Relaxed structures from a DFT study of Ru(EtCp)2 adsorbed on bare Rh(111)

They can include metastable forms and reference structures, such as a clean host or a free molecule. Learned potentials proposed many of the starting structures, and made any amorphous part.

A slab (C14H18Rh64Ru), relaxed in r2SCAN+rVV10 with the first 32 atoms held:
97
Lattice="10.7142 0 0 -5.3571 9.2788 0 0 0 30" pbc="T T F"
Rh 0 1.546 5
Rh 2.679 1.546 5
Rh 5.357 1.546 5
Rh 8.036 1.546 5
Rh -1.339 3.866 5
Rh 1.339 3.866 5
Rh 4.018 3.866 5
Rh 6.696 3.866 5
Rh -2.679 6.186 5
Rh 0 6.186 5
Rh 2.679 6.186 5
Rh 5.357 6.186 5
Rh -4.018 8.506 5
Rh -1.339 8.506 5
Rh 1.339 8.506 5
Rh 4.018 8.506 5
Rh 1.339 0.773 7.187
Rh 4.018 0.773 7.187
Rh 6.696 0.773 7.187
Rh 9.375 0.773 7.187
Rh 0 3.093 7.187
Rh 2.679 3.093 7.187
Rh 5.357 3.093 7.187
Rh 8.036 3.093 7.187
Rh -1.339 5.413 7.187
Rh 1.339 5.413 7.187
Rh 4.018 5.413 7.187
Rh 6.696 5.413 7.187
Rh -2.679 7.732 7.187
Rh 0 7.732 7.187
Rh 2.679 7.732 7.187
Rh 5.357 7.732 7.187
Rh 0.007 0.01 9.338
Rh 8.034 0.004 9.329
Rh 1.337 2.334 9.346
Rh 4.019 2.322 9.321
Rh 6.705 2.326 9.332
Rh 2.661 4.641 9.338
Rh 5.359 4.643 9.326
Rh -2.678 4.652 9.33
Rh -4.009 6.955 9.329
Rh 4.012 6.962 9.334
Rh -2.671 9.27 9.337
Rh 0.001 9.269 9.332
Rh -1.319 2.339 9.376
Rh -0.015 4.66 9.376
Rh -1.337 6.947 9.351
Rh 1.317 6.95 9.358
Rh 2.707 1.544 11.455
Rh 8.014 1.541 11.5
Rh 5.363 1.563 11.481
Rh -1.397 3.862 11.532
Rh 1.365 3.881 11.522
Rh 4.016 3.87 11.478
Rh 6.678 3.871 11.486
Rh 2.704 6.192 11.494
Rh 5.343 6.187 11.479
Rh -4.034 8.493 11.462
Rh -1.334 8.54 11.528
Rh 1.369 8.524 11.469
Rh 4.009 8.497 11.476
Rh -0.006 1.547 11.569
Rh -2.709 6.167 11.563
Rh 0.051 6.165 11.822
H 0.396 0.694 13.294
C -1.103 7.348 13.332
H -1.226 8.486 13.41
C -2.253 6.465 13.585
Ru -0.17 3.898 13.739
H 2.521 2.313 13.776
H 8.173 1.415 13.893
C 0.367 1.662 13.866
C 0.07 6.765 13.939
H -3.174 6.942 13.934
H 6.948 3.493 14.03
H 0.984 7.316 14.127
C 1.547 2.389 14.249
H 6.143 5.053 14.198
H 3.996 8.595 14.412
C -1.756 5.371 14.479
C -0.696 2.019 14.777
C 6.679 4.277 14.751
C -0.381 5.683 14.812
C 8.694 1.337 14.864
C 3.481 9.134 15.215
H 2.498 8.676 15.338
C 1.243 3.174 15.376
C 7.922 4.832 15.436
H 5.983 3.843 15.473
H 8.064 1.847 15.596
C -0.124 2.935 15.712
H 0.041 5.583 15.808
H 1.924 3.838 15.884
H 8.343 4.077 16.097
H -3.096 5.666 16.088
H 4.046 8.996 16.14
H -0.636 3.365 16.558

A slab (C14H18Rh64Ru), relaxed in r2SCAN+rVV10 with the first 32 atoms held:
97
Lattice="10.7142 0 0 -5.3571 9.2788 0 0 0 30" pbc="T T F"
Rh 0 1.546 5
Rh 2.679 1.546 5
Rh 5.357 1.546 5
Rh 8.036 1.546 5
Rh -1.339 3.866 5
Rh 1.339 3.866 5
Rh 4.018 3.866 5
Rh 6.696 3.866 5
Rh -2.679 6.186 5
Rh 0 6.186 5
Rh 2.679 6.186 5
Rh 5.357 6.186 5
Rh -4.018 8.506 5
Rh -1.339 8.506 5
Rh 1.339 8.506 5
Rh 4.018 8.506 5
Rh 1.339 0.773 7.187
Rh 4.018 0.773 7.187
Rh 6.696 0.773 7.187
Rh 9.375 0.773 7.187
Rh 0 3.093 7.187
Rh 2.679 3.093 7.187
Rh 5.357 3.093 7.187
Rh 8.036 3.093 7.187
Rh -1.339 5.413 7.187
Rh 1.339 5.413 7.187
Rh 4.018 5.413 7.187
Rh 6.696 5.413 7.187
Rh -2.679 7.732 7.187
Rh 0 7.732 7.187
Rh 2.679 7.732 7.187
Rh 5.357 7.732 7.187
Rh 2.674 0.002 9.336
Rh 5.352 0.003 9.335
Rh 8.031 0.003 9.335
Rh 10.71 0.003 9.335
Rh 1.334 2.322 9.336
Rh 4.012 2.323 9.338
Rh 6.691 2.323 9.335
Rh 9.369 2.324 9.337
Rh -0.006 4.643 9.335
Rh 2.673 4.642 9.336
Rh 5.351 4.644 9.337
Rh 8.03 4.643 9.338
Rh -1.346 6.96 9.336
Rh 1.335 6.963 9.336
Rh 4.014 6.962 9.336
Rh 6.693 6.962 9.341
Rh 5.35 1.55 11.492
Rh 8.029 1.548 11.491
Rh -0.009 1.552 11.492
Rh 2.671 1.555 11.493
Rh -1.339 3.868 11.491
Rh 1.332 3.868 11.491
Rh 4.006 3.869 11.492
Rh 6.687 3.863 11.488
Rh -2.683 6.188 11.499
Rh -0.001 6.185 11.489
Rh 2.67 6.192 11.491
Rh 5.346 6.197 11.498
Rh -4.031 8.513 11.49
Rh -1.341 8.512 11.488
Rh 1.335 8.513 11.492
Rh 4.008 8.514 11.49
H 7.082 4.359 13.572
H -1.865 7.958 13.679
H 5.355 6.458 13.871
H 0.074 6.114 14.09
H 2.292 0.744 14.166
H 3.914 4.424 14.264
H 2.998 5.928 14.438
H -4.223 8.71 14.4
C -1.503 7.616 14.647
C 7.1 4.453 14.658
C 1.609 0.288 14.891
C 3.806 5.33 14.872
C 5.113 6.12 14.898
C -0.486 6.635 14.86
H 0.832 1.023 15.111
H 8.73 3.035 15.232
C 6.253 5.315 15.423
C 7.981 3.754 15.531
H 4.989 7.033 15.489
Ru -2.36 5.9 15.717
H 3.51 5.025 15.879
C -1.992 8.063 15.912
C -3.004 9.142 16.15
C -0.332 6.472 16.268
H 2.87 0.734 16.572
C 6.623 5.137 16.795
H 0.358 5.801 16.757
C 7.685 4.181 16.862
C -1.263 7.344 16.914
H -3.711 8.808 16.916
H 6.172 5.644 17.636
H 8.178 3.844 17.761
H -1.395 7.452 17.981

A slab (C14H18Rh64Ru), relaxed in rev-vdW-DF2 with the first 32 atoms held:
97
Lattice="10.7806 0 0 -5.3903 9.3363 0 0 0 30.186" pbc="T T F"
Rh 0 1.556 5.031
Rh 2.696 1.556 5.031
Rh 5.39 1.556 5.031
Rh 8.086 1.556 5.031
Rh -1.347 3.89 5.031
Rh 1.347 3.89 5.031
Rh 4.043 3.89 5.031
Rh 6.737 3.89 5.031
Rh -2.696 6.224 5.031
Rh 0 6.224 5.031
Rh 2.696 6.224 5.031
Rh 5.39 6.224 5.031
Rh -4.043 8.559 5.031
Rh -1.347 8.559 5.031
Rh 1.347 8.559 5.031
Rh 4.043 8.559 5.031
Rh 1.347 0.778 7.232
Rh 4.043 0.778 7.232
Rh 6.737 0.778 7.232
Rh 9.433 0.778 7.232
Rh 0 3.112 7.232
Rh 2.696 3.112 7.232
Rh 5.39 3.112 7.232
Rh 8.086 3.112 7.232
Rh -1.347 5.447 7.232
Rh 1.347 5.447 7.232
Rh 4.043 5.447 7.232
Rh 6.738 5.447 7.232
Rh -2.696 7.78 7.232
Rh 0 7.78 7.232
Rh 2.696 7.78 7.232
Rh 5.39 7.78 7.232
Rh 0.006 0.012 9.399
Rh 8.083 0.004 9.389
Rh 4.043 2.338 9.381
Rh 6.744 2.341 9.391
Rh -1.331 2.354 9.432
Rh 1.344 2.35 9.409
Rh -2.696 4.682 9.391
Rh -0.015 4.689 9.436
Rh 2.678 4.671 9.398
Rh 5.39 4.673 9.386
Rh -4.035 6.999 9.392
Rh -1.345 6.991 9.412
Rh 1.325 6.994 9.419
Rh 4.036 7.005 9.394
Rh -2.689 9.328 9.395
Rh 0 9.328 9.392
Rh 2.723 1.552 11.525
Rh -4.059 8.549 11.534
Rh 1.377 8.578 11.54
Rh 4.035 8.551 11.548
Rh -0.007 1.561 11.638
Rh 5.396 1.573 11.553
Rh 8.063 1.551 11.57
Rh -1.409 3.885 11.603
Rh 1.375 3.904 11.596
Rh 4.042 3.894 11.552
Rh 6.719 3.894 11.554
Rh -2.722 6.207 11.636
Rh 2.721 6.23 11.566
Rh 5.377 6.226 11.553
Rh -1.341 8.591 11.596
Rh 0.051 6.2 11.891
H 0.383 0.692 13.414
C -1.113 7.4 13.416
H -1.243 8.539 13.512
C -2.259 6.506 13.673
Ru -0.168 3.92 13.816
H 2.527 2.312 13.865
H 8.235 1.405 14.006
C 0.36 1.67 13.972
C 0.072 6.814 14.009
H -3.191 6.981 14.019
H 6.956 3.56 14.181
H 0.987 7.378 14.204
C 1.547 2.404 14.341
H 6.174 5.14 14.366
C -1.756 5.414 14.57
H 4.031 8.652 14.63
C -0.702 2.046 14.885
C 6.722 4.356 14.91
C -0.369 5.724 14.884
C 8.751 1.364 14.991
C 3.501 9.23 15.406
C 1.249 3.208 15.461
H 2.508 8.775 15.537
C -2.783 4.898 15.556
H 8.11 1.905 15.703
H 6.04 3.935 15.666
C -0.121 2.979 15.807
H 0.061 5.632 15.886
H 1.944 3.877 15.965
H -2.357 4.138 16.222
H -3.056 5.751 16.212
H 4.055 9.131 16.352
H -0.63 3.421 16.659

A slab (C14H18Rh64Ru), relaxed in vdW-DF2 with the first 32 atoms held:
97
Lattice="11.1738 0 0 -5.5869 9.6768 0 0 0 31.287" pbc="T T F"
Rh 0 1.612 5.214
Rh 2.794 1.612 5.214
Rh 5.587 1.612 5.214
Rh 8.381 1.612 5.214
Rh -1.396 4.032 5.214
Rh 1.396 4.032 5.214
Rh 4.19 4.032 5.214
Rh 6.983 4.032 5.214
Rh -2.794 6.451 5.214
Rh 0 6.451 5.214
Rh 2.794 6.451 5.214
Rh 5.587 6.451 5.214
Rh -4.19 8.871 5.214
Rh -1.396 8.871 5.214
Rh 1.396 8.871 5.214
Rh 4.19 8.871 5.214
Rh 1.396 0.806 7.495
Rh 4.19 0.806 7.495
Rh 6.983 0.806 7.495
Rh 9.777 0.806 7.495
Rh 0 3.226 7.495
Rh 2.794 3.226 7.495
Rh 5.587 3.226 7.495
Rh 8.381 3.226 7.495
Rh -1.396 5.645 7.495
Rh 1.396 5.645 7.495
Rh 4.19 5.645 7.495
Rh 6.983 5.645 7.495
Rh -2.794 8.064 7.495
Rh 0 8.064 7.495
Rh 2.794 8.064 7.495
Rh 5.587 8.064 7.495
Rh 8.376 0.005 9.727
Rh -1.396 2.447 9.742
Rh 1.385 2.438 9.738
Rh 4.185 2.428 9.726
Rh 6.988 2.421 9.728
Rh 2.774 4.842 9.738
Rh 5.584 4.84 9.732
Rh 4.181 7.255 9.734
Rh -2.79 9.671 9.724
Rh -0.002 9.672 9.719
Rh 5.586 9.673 9.717
Rh -2.788 4.849 9.754
Rh -0.004 4.859 9.795
Rh -4.176 7.239 9.761
Rh -1.399 7.245 9.756
Rh 1.374 7.243 9.76
Rh -4.221 8.886 11.942
Rh -1.414 8.933 11.939
Rh -0.013 1.619 11.968
Rh 2.809 1.615 11.96
Rh 5.588 1.628 11.978
Rh 8.359 1.609 12
Rh 4.166 4.036 11.984
Rh 6.961 4.015 11.961
Rh 2.79 6.446 11.983
Rh 5.56 6.452 11.981
Rh 1.424 8.892 11.954
Rh 4.185 8.871 11.965
Rh -1.389 3.999 12.076
Rh 1.403 4.001 12.1
Rh -2.819 6.423 12.112
Rh 0.002 6.505 12.218
Ru -0.257 3.047 14.241
C -0.909 7.399 14.222
H -0.595 8.431 14.324
H 0.745 0.131 14.431
C -2.312 6.973 14.376
C -0.072 6.274 14.473
H -3.125 7.671 14.518
H 7.356 4.1 14.61
H 9.044 0.048 14.653
C -2.334 5.632 14.797
H 6.025 6.241 14.81
H 0.959 6.351 14.79
C -0.937 5.133 14.916
C 0.541 0.993 15.047
H 2.497 2.086 15.041
C 7.652 4.872 15.335
C 1.476 2.022 15.384
C 9.237 0.387 15.677
C -0.716 1.272 15.692
C 6.422 5.73 15.693
H 8.363 0.967 15.987
H -0.752 4.901 15.966
H 5.624 5.097 16.088
H 7.987 4.313 16.219
C 0.819 2.939 16.262
H 4.661 8.211 16.26
H 6.668 6.483 16.447
C -0.53 2.47 16.453
H 2.917 8.201 16.544
C 3.816 8.821 16.589
H 1.265 3.814 16.706
H -1.284 2.929 17.074
H 3.986 9.11 17.629
